Cubic Li4H3Cl from first principles

This crystal was modelled from Na4H3Cl (Pm-3m; itself a randomly generated crystal) by replacing Na by Li.

Method
We optimised the atoms and lattice with plane-wave PBE in VASP, keeping the symmetry. We then ran G0W0@PBE (VASP) and r2SCAN (Quantum ESPRESSO) on the result. For comparison we relaxed it with the machine-learned potential PET-MAD-S 1.6.

Computing times, on virtual CPUs of a shared server
Method | k-points | One run
PBE (VASP) | 5×5×5 | not given
r2SCAN (Quantum ESPRESSO) | 5×5×5 | 2 min on 1 CPU
PBE0@PBE (GPAW) | 3×3×3 | not given
G0W0@PBE (VASP) | 2×2×2 | not given
PET-MAD-S 1.6 | n/a | under 1 s on 1 CPU
One run is the wall time to compute the 8-atom cell from scratch, at fixed geometry with those k-points, plus any analysis of its bands, orbitals and charges, which differs between methods.

A machine-learned potential finds that this structure, once disturbed, distorts and gains at least 66 meV per atom. The G0W0@PBE gap is rough, as its k-mesh is coarse. In PBE, the conduction edge lies off the points of symmetry and was only roughly located, which at times puts the electron mass 10% or more off.

Structure
The crystal is cubic (Pm-3m). Its primitive cell in POSCAR format:
Li4H3Cl
1.0
4.5154 0 0
0 4.5154 0
0 0 4.5154
H Li Cl
3 4 1
Direct
0.5 0.5 0
0 0.5 0.5
0.5 0 0.5
0.5 0 0
0 0.5 0
0 0 0.5
0.5 0.5 0.5
0 0 0

Properties
Band gap (eV): PBE gives 4.06, G0W0@PBE gives 5.95, r2SCAN gives 4.70
Formation energy (eV/atom): PBE gives −0.647, PET-MAD-S 1.6 gives −0.731
Volume per atom (Å³): PBE gives 11.51, PET-MAD-S 1.6 gives 11.56
Bulk modulus (GPa): PBE gives 34, PET-MAD-S 1.6 gives 34
Harmonic-mean electron mass (m_e): PBE gives 0.543
Long-wavelength refractive index: PBE gives 1.90
Shear modulus (GPa): PBE gives 29, PET-MAD-S 1.6 gives 30
Debye temperature from elasticity (K): PBE gives 714, PET-MAD-S 1.6 gives 726

In PBE the gap is indirect; the valence edge is mainly H s.

Stability
At 0 K, PBE finds it unstable, with imaginary vibration at the zone centre (down to 177i cm⁻¹).